Relaxed structures: P-62m Pd2Si(0001) on P63/mmc Sr(0001)

3 cells of Pd2Si(0001) on 7 of Sr(0001), with [01-10] along [5-4-10]; the film is strained by +1.0% and +1.0% in the plane and −1.7% along its normal. The learned potential PET-MAD placed the film on the substrate, for up to three pairs of terminations. DFT then relaxed up to 6 Å on each side of the interface, with the rest of the substrate held and the rest of the film rigid, and the same atoms of each slab alone.

The interface (72 Pd, 36 Si and 28 Sr atoms), relaxed in r2SCAN+rVV10:
136
Lattice="-2.1377 11.1079 0 -8.5509 -7.4053 0 0 0 38.4" pbc="T T F"
Sr -8.542 -4.934 6.779
Sr -6.404 -1.231 6.779
Sr -2.129 -1.231 6.779
Sr -8.542 2.471 6.779
Sr -4.266 2.471 6.779
Sr -6.404 6.174 6.779
Sr -2.129 6.174 6.779
Sr -8.543 -2.46 10.227
Sr -4.267 -2.46 10.227
Sr -6.405 1.243 10.227
Sr -2.13 1.243 10.227
Sr -8.543 4.946 10.227
Sr -4.267 4.946 10.227
Sr -2.13 8.648 10.227
Sr -8.535 -4.942 13.534
Sr -2.114 -1.292 13.644
Sr -6.344 6.196 13.645
Sr -2.178 6.192 13.617
Sr -8.534 2.546 13.925
Sr -6.493 -1.278 13.951
Sr -4.189 2.385 14.006
Sr -6.333 -4.96 17.249
Sr -0.953 4.544 17.2
Sr -1.184 0.744 17.255
Sr -3.888 -1.914 17.447
Sr -1.999 8.172 17.407
Sr -4.814 5.072 17.476
Sr -6.517 1.171 17.697
Pd -7.286 -2.636 19.427
Pd -2.462 2.577 19.48
Pd -9.421 4.18 19.49
Si -8.547 -4.782 19.581
Pd -2.878 5.523 19.643
Pd -3.189 9.724 19.641
Pd -4.561 -3.751 19.665
Si -9.185 -1.112 19.759
Si -4.263 7.528 19.759
Pd -5.161 -0.594 19.922
Si -2.841 0.162 19.877
Pd -8.736 1.277 19.892
Pd -5.352 3.376 19.923
Si -7.134 5.036 19.882
Si -6.419 1.343 20.805
Pd -6.691 -4.79 21.307
Si -5.739 -2.462 21.324
Pd -0.911 0.968 21.31
Si -10.062 2.683 21.334
Si -3.433 3.866 21.317
Pd -0.932 4.249 21.291
Pd -3.168 -1.972 21.412
Pd -5.12 5.81 21.402
Pd -2.359 7.636 21.429
Pd -7.569 -0.646 21.455
Pd -4.118 1.38 21.485
Pd -7.577 3.326 21.49
Pd -4.59 -3.691 23.103
Pd -5.144 -0.731 23.084
Pd -8.839 1.304 23.091
Pd -5.231 3.5 23.088
Pd -2.943 5.446 23.117
Si -4.267 7.529 23.143
Pd -3.132 9.718 23.12
Si -8.541 -4.805 23.216
Pd -7.371 -2.718 23.164
Si -9.262 -1.115 23.235
Si -2.83 0.13 23.227
Pd -2.377 2.571 23.154
Pd -9.46 4.24 23.165
Si -7.116 5.067 23.235
Si -6.403 1.362 23.347
Pd -6.545 -4.774 24.847
Si -5.691 -2.343 24.847
Pd -3.16 -1.863 24.846
Pd -7.373 -0.392 24.847
Pd -0.96 0.842 24.847
Pd -4.407 1.397 24.847
Si -9.966 2.594 24.847
Pd -7.435 3.074 24.846
Si -3.553 3.828 24.847
Pd -1.022 4.308 24.846
Pd -5.235 5.779 24.847
Pd -2.269 7.568 24.847
Si -8.543 -4.811 26.562
Pd -4.56 -3.651 26.562
Pd -7.388 -2.67 26.563
Si -9.254 -1.109 26.562
Pd -5.126 -0.707 26.562
Si -2.841 0.125 26.562
Pd -8.835 1.285 26.562
Si -6.405 1.36 26.562
Pd -2.422 2.52 26.562
Pd -5.251 3.501 26.563
Pd -9.402 4.23 26.562
Si -7.116 5.062 26.562
Pd -2.988 5.464 26.562
Si -4.267 7.531 26.562
Pd -3.113 9.672 26.563
Pd -6.54 -4.771 28.237
Pd -3.164 -1.857 28.235
Pd -7.377 -0.399 28.235
Pd -0.964 0.836 28.235
Pd -4.402 1.4 28.237
Pd -7.44 3.08 28.235
Pd -1.027 4.314 28.235
Pd -5.239 5.773 28.235
Pd -2.264 7.571 28.237
Si -5.691 -2.344 28.26
Si -9.966 2.593 28.26
Si -3.553 3.827 28.26
Pd -4.538 -3.678 29.936
Pd -7.423 -2.671 29.936
Pd -5.111 -0.677 29.936
Pd -8.813 1.259 29.936
Pd -2.4 2.494 29.936
Pd -5.286 3.5 29.936
Pd -9.386 4.26 29.936
Pd -2.973 5.494 29.936
Pd -3.148 9.671 29.936
Si -8.541 -4.81 30.12
Si -9.255 -1.108 30.14
Si -2.842 0.126 30.14
Si -6.403 1.362 30.12
Si -7.117 5.063 30.14
Si -4.266 7.533 30.12
Pd -6.506 -4.675 31.552
Pd -3.265 -1.881 31.554
Pd -7.305 -0.47 31.552
Pd -0.891 0.765 31.552
Pd -4.369 1.496 31.552
Pd -7.541 3.055 31.554
Pd -1.127 4.29 31.554
Pd -5.167 5.701 31.552
Pd -2.231 7.668 31.552
Si -5.691 -2.343 31.671
Si -9.966 2.594 31.671
Si -3.553 3.828 31.671

The strained slab of P-62m Pd2Si(0001) alone (72 Pd and 36 Si atoms), relaxed in r2SCAN+rVV10:
108
Lattice="-2.1377 11.1079 0 -8.5509 -7.4053 0 0 0 25.6" pbc="T T F"
Pd -4.492 -3.718 6.841
Pd -7.482 -2.684 6.838
Pd -5.094 -0.616 6.839
Pd -8.768 1.219 6.84
Pd -2.355 2.453 6.84
Pd -5.344 3.487 6.841
Pd -9.369 4.32 6.837
Pd -2.956 5.554 6.837
Pd -3.206 9.658 6.841
Si -9.253 -1.103 7.144
Si -2.839 0.131 7.15
Si -7.114 5.068 7.149
Si -8.539 -4.805 7.159
Si -6.401 1.365 7.162
Si -4.263 7.536 7.161
Si -5.691 -2.342 8.408
Si -9.965 2.595 8.408
Si -3.552 3.83 8.408
Pd -6.517 -4.735 8.523
Pd -3.204 -1.851 8.518
Pd -7.348 -0.425 8.518
Pd -0.931 0.812 8.518
Pd -4.377 1.436 8.524
Pd -7.48 3.086 8.518
Pd -1.066 4.321 8.517
Pd -5.207 5.748 8.518
Pd -2.238 7.606 8.523
Pd -4.559 -3.642 10.204
Pd -7.383 -2.663 10.204
Pd -5.126 -0.715 10.209
Pd -8.834 1.295 10.205
Pd -2.421 2.529 10.204
Pd -5.244 3.509 10.204
Pd -9.401 4.222 10.21
Pd -2.987 5.456 10.21
Pd -3.107 9.68 10.203
Si -8.54 -4.804 10.318
Si -9.249 -1.102 10.326
Si -2.836 0.133 10.325
Si -6.402 1.368 10.317
Si -7.111 5.069 10.326
Si -4.264 7.539 10.317
Pd -6.542 -4.771 11.934
Si -5.688 -2.339 11.934
Pd -3.157 -1.859 11.933
Pd -7.37 -0.388 11.934
Pd -0.957 0.846 11.934
Pd -4.405 1.4 11.934
Si -9.963 2.597 11.934
Pd -7.433 3.077 11.933
Si -3.55 3.832 11.934
Pd -1.019 4.312 11.933
Pd -5.233 5.783 11.934
Pd -2.267 7.572 11.934
Si -8.54 -4.807 13.649
Pd -4.557 -3.648 13.649
Pd -7.386 -2.666 13.65
Si -9.252 -1.106 13.649
Pd -5.124 -0.704 13.649
Si -2.838 0.128 13.649
Pd -8.833 1.289 13.649
Si -6.403 1.364 13.649
Pd -2.42 2.523 13.649
Pd -5.248 3.505 13.65
Pd -9.399 4.233 13.649
Si -7.114 5.065 13.649
Pd -2.986 5.467 13.649
Si -4.265 7.535 13.649
Pd -3.11 9.676 13.65
Pd -6.537 -4.768 15.324
Si -5.688 -2.34 15.347
Pd -3.162 -1.853 15.322
Pd -7.374 -0.395 15.322
Pd -0.961 0.839 15.322
Pd -4.399 1.403 15.324
Si -9.963 2.597 15.347
Pd -7.437 3.084 15.322
Si -3.55 3.831 15.347
Pd -1.024 4.318 15.322
Pd -5.237 5.776 15.322
Pd -2.262 7.575 15.324
Pd -4.535 -3.674 17.023
Pd -7.421 -2.668 17.023
Pd -5.108 -0.674 17.023
Pd -8.811 1.263 17.023
Pd -2.398 2.497 17.023
Pd -5.283 3.504 17.023
Pd -9.384 4.263 17.023
Pd -2.971 5.497 17.023
Pd -3.145 9.675 17.023
Si -8.538 -4.806 17.207
Si -9.252 -1.105 17.227
Si -2.839 0.129 17.227
Si -6.401 1.365 17.207
Si -7.114 5.066 17.227
Si -4.263 7.536 17.207
Pd -6.504 -4.671 18.639
Pd -3.263 -1.878 18.641
Pd -7.302 -0.466 18.639
Pd -0.889 0.768 18.639
Pd -4.366 1.5 18.639
Pd -7.538 3.059 18.641
Pd -1.125 4.293 18.641
Pd -5.164 5.705 18.639
Pd -2.228 7.671 18.639
Si -5.689 -2.34 18.758
Si -9.964 2.597 18.758
Si -3.551 3.832 18.758

The interface (72 Pd, 36 Si and 28 Sr atoms), relaxed in r2SCAN+rVV10:
136
Lattice="-2.1377 11.1079 0 -8.5509 -7.4053 0 0 0 38.4" pbc="T T F"
Sr -8.542 -4.934 6.773
Sr -6.404 -1.231 6.773
Sr -2.129 -1.231 6.773
Sr -8.542 2.471 6.773
Sr -4.266 2.471 6.773
Sr -6.404 6.174 6.773
Sr -2.129 6.174 6.773
Sr -8.543 -2.46 10.222
Sr -4.267 -2.46 10.222
Sr -6.405 1.243 10.222
Sr -2.13 1.243 10.222
Sr -8.543 4.946 10.222
Sr -4.267 4.946 10.222
Sr -2.13 8.648 10.222
Sr -2.11 -1.343 13.642
Sr -8.493 -4.993 13.667
Sr -8.547 2.375 13.66
Sr -4.301 2.458 13.724
Sr -2.066 6.033 13.8
Sr -6.324 -1.31 13.89
Sr -6.353 6.152 13.918
Sr -2.142 1.014 16.912
Sr -8.559 4.573 17.241
Sr -2.064 8.558 17.319
Sr -6.47 0.999 17.469
Sr -8.582 -2.723 17.596
Sr -4.101 4.782 17.83
Sr -4.354 -2.624 18.233
Pd -0.424 -0.172 19.369
Si -6.664 5.58 19.531
Pd -2.402 6.441 19.545
Si -8.702 -0.018 19.615
Pd -8.419 2.433 19.561
Pd -5.772 3.136 19.565
Pd -3.948 8.629 19.607
Pd -6.908 -1.749 19.79
Pd -4.687 0.466 19.784
Si -2.377 1.141 19.838
Pd -1.553 3.448 19.836
Pd -7.031 -5.524 19.87
Pd -4.898 6.329 21.14
Pd -5.481 -3.721 21.215
Si -7.925 -3.755 21.283
Si -2.99 4.833 21.328
Pd -9.192 -1.761 21.405
Si -5.147 -1.304 21.419
Pd -7.07 0.39 21.424
Pd -9.997 1.157 21.418
Pd -3.599 2.494 21.444
Si -9.564 3.593 21.436
Pd -2.803 -0.607 21.469
Pd -7.249 4.392 21.517
Pd -0.659 1.518 21.563
Si -5.949 2.405 21.852
Si -3.786 8.412 21.918
Pd -7.002 -5.381 23.133
Pd -3.743 -2.631 23.12
Pd -6.973 -2.02 23.078
Si -8.759 -0.119 23.109
Pd -4.834 0.571 23.129
Si -2.373 1.161 23.136
Pd -1.611 3.635 23.148
Pd -4.911 4.239 23.14
Si -6.613 6.115 23.071
Pd -2.708 6.611 23.087
Pd -8.042 2.338 23.183
Pd -2.749 10.334 23.179
Si -8.054 -3.8 24.859
Pd -5.624 -3.726 24.859
Pd -9.331 -1.73 24.86
Si -5.201 -1.331 24.858
Pd -2.917 -0.496 24.86
Pd -7.066 0.229 24.859
Pd -9.899 1.211 24.859
Pd -0.653 1.463 24.859
Si -5.916 2.371 24.859
Pd -3.486 2.445 24.859
Si -9.477 3.606 24.858
Pd -7.193 4.441 24.86
Si -3.064 4.84 24.858
Pd -4.928 6.4 24.859
Si -3.778 8.542 24.859
Pd -7.02 -5.514 26.575
Pd -3.64 -2.601 26.574
Pd -7.087 -2.051 26.575
Si -8.765 -0.096 26.575
Pd -4.883 0.657 26.575
Si -2.352 1.138 26.575
Pd -7.915 2.336 26.574
Pd -1.502 3.57 26.574
Pd -4.949 4.12 26.575
Si -6.627 6.075 26.575
Pd -2.745 6.828 26.575
Pd -2.811 10.291 26.575
Si -8.054 -3.797 28.221
Si -5.204 -1.331 28.214
Si -5.916 2.374 28.221
Si -9.48 3.606 28.214
Si -3.067 4.84 28.214
Si -3.779 8.545 28.221
Pd -5.62 -3.726 28.281
Pd -9.335 -1.727 28.28
Pd -2.922 -0.493 28.28
Pd -7.068 0.228 28.281
Pd -9.895 1.211 28.281
Pd -0.655 1.462 28.281
Pd -3.482 2.445 28.281
Pd -7.197 4.444 28.28
Pd -4.93 6.399 28.281
Pd -6.973 -5.511 29.967
Pd -3.662 -2.644 29.966
Pd -7.114 -2.009 29.964
Pd -4.835 0.66 29.967
Pd -7.937 2.292 29.966
Pd -1.524 3.527 29.966
Pd -4.976 4.162 29.964
Pd -2.698 6.831 29.967
Pd -2.838 10.333 29.964
Si -8.765 -0.097 30.089
Si -2.352 1.137 30.089
Si -6.627 6.074 30.089
Si -8.054 -3.801 31.376
Si -5.205 -1.331 31.373
Si -5.916 2.37 31.376
Si -9.48 3.606 31.373
Si -3.067 4.841 31.373
Si -3.778 8.541 31.376
Pd -5.682 -3.658 31.659
Pd -9.362 -1.818 31.66
Pd -2.949 -0.584 31.66
Pd -6.98 0.246 31.661
Pd -9.958 1.279 31.659
Pd -0.567 1.48 31.661
Pd -3.544 2.514 31.659
Pd -7.224 4.353 31.66
Pd -4.842 6.417 31.661

The strained slab of P-62m Pd2Si(0001) alone (72 Pd and 36 Si atoms), relaxed in r2SCAN+rVV10:
108
Lattice="-2.1377 11.1079 0 -8.5509 -7.4053 0 0 0 25.6" pbc="T T F"
Si -8.723 -0.176 6.869
Si -2.31 1.058 6.869
Si -6.585 5.995 6.869
Pd -6.883 -5.577 6.958
Pd -3.636 -2.778 6.956
Pd -7.1 -2.051 6.958
Pd -4.746 0.594 6.958
Pd -7.911 2.159 6.956
Pd -1.498 3.393 6.956
Pd -4.963 4.12 6.958
Pd -2.608 6.765 6.958
Pd -2.825 10.291 6.958
Si -8.011 -3.881 8.383
Si -5.162 -1.412 8.376
Si -5.873 2.29 8.383
Si -9.437 3.525 8.376
Si -3.024 4.759 8.376
Si -3.735 8.461 8.383
Pd -5.603 -3.777 8.573
Pd -9.305 -1.851 8.571
Pd -2.892 -0.616 8.571
Pd -6.989 0.155 8.573
Pd -9.878 1.159 8.573
Pd -0.576 1.39 8.573
Pd -3.465 2.394 8.573
Pd -7.167 4.32 8.571
Pd -4.851 6.326 8.573
Si -8.723 -0.177 10.24
Si -2.31 1.057 10.24
Si -6.586 5.994 10.24
Pd -6.966 -5.591 10.285
Pd -3.608 -2.697 10.286
Pd -7.043 -2.113 10.285
Pd -4.829 0.58 10.285
Pd -7.884 2.24 10.286
Pd -1.471 3.474 10.286
Pd -4.905 4.058 10.285
Pd -2.691 6.751 10.285
Pd -2.768 10.229 10.285
Si -8.011 -3.881 11.954
Pd -5.582 -3.807 11.953
Pd -9.288 -1.81 11.954
Si -5.159 -1.412 11.953
Pd -2.875 -0.576 11.954
Pd -7.024 0.149 11.953
Pd -9.857 1.13 11.953
Pd -0.611 1.383 11.953
Si -5.874 2.291 11.954
Pd -3.444 2.364 11.953
Si -9.435 3.525 11.953
Pd -7.151 4.361 11.954
Si -3.022 4.759 11.953
Pd -4.886 6.32 11.953
Si -3.736 8.462 11.954
Pd -6.978 -5.595 13.669
Pd -3.597 -2.682 13.669
Pd -7.044 -2.132 13.669
Si -8.723 -0.177 13.669
Pd -4.84 0.576 13.669
Si -2.31 1.058 13.669
Pd -7.873 2.255 13.669
Pd -1.46 3.49 13.669
Pd -4.907 4.039 13.669
Si -6.585 5.995 13.669
Pd -2.703 6.747 13.669
Pd -2.769 10.21 13.669
Si -8.012 -3.878 15.315
Si -5.162 -1.412 15.308
Si -5.874 2.293 15.315
Si -9.437 3.525 15.308
Si -3.024 4.759 15.308
Si -3.736 8.464 15.315
Pd -5.577 -3.807 15.376
Pd -9.293 -1.807 15.375
Pd -2.88 -0.573 15.375
Pd -7.026 0.148 15.375
Pd -9.853 1.13 15.376
Pd -0.613 1.382 15.375
Pd -3.44 2.365 15.376
Pd -7.155 4.364 15.375
Pd -4.888 6.319 15.375
Pd -6.931 -5.592 17.061
Pd -3.62 -2.725 17.061
Pd -7.072 -2.09 17.058
Pd -4.793 0.579 17.061
Pd -7.895 2.212 17.061
Pd -1.482 3.446 17.061
Pd -4.934 4.081 17.058
Pd -2.656 6.75 17.061
Pd -2.796 10.252 17.058
Si -8.723 -0.178 17.183
Si -2.31 1.057 17.183
Si -6.585 5.993 17.183
Si -8.012 -3.882 18.471
Si -5.163 -1.411 18.468
Si -5.874 2.289 18.471
Si -9.438 3.526 18.468
Si -3.025 4.76 18.468
Si -3.736 8.46 18.471
Pd -5.64 -3.738 18.754
Pd -9.32 -1.899 18.755
Pd -2.906 -0.665 18.755
Pd -6.938 0.165 18.756
Pd -9.915 1.199 18.754
Pd -0.525 1.399 18.756
Pd -3.502 2.433 18.754
Pd -7.182 4.272 18.755
Pd -4.8 6.336 18.756
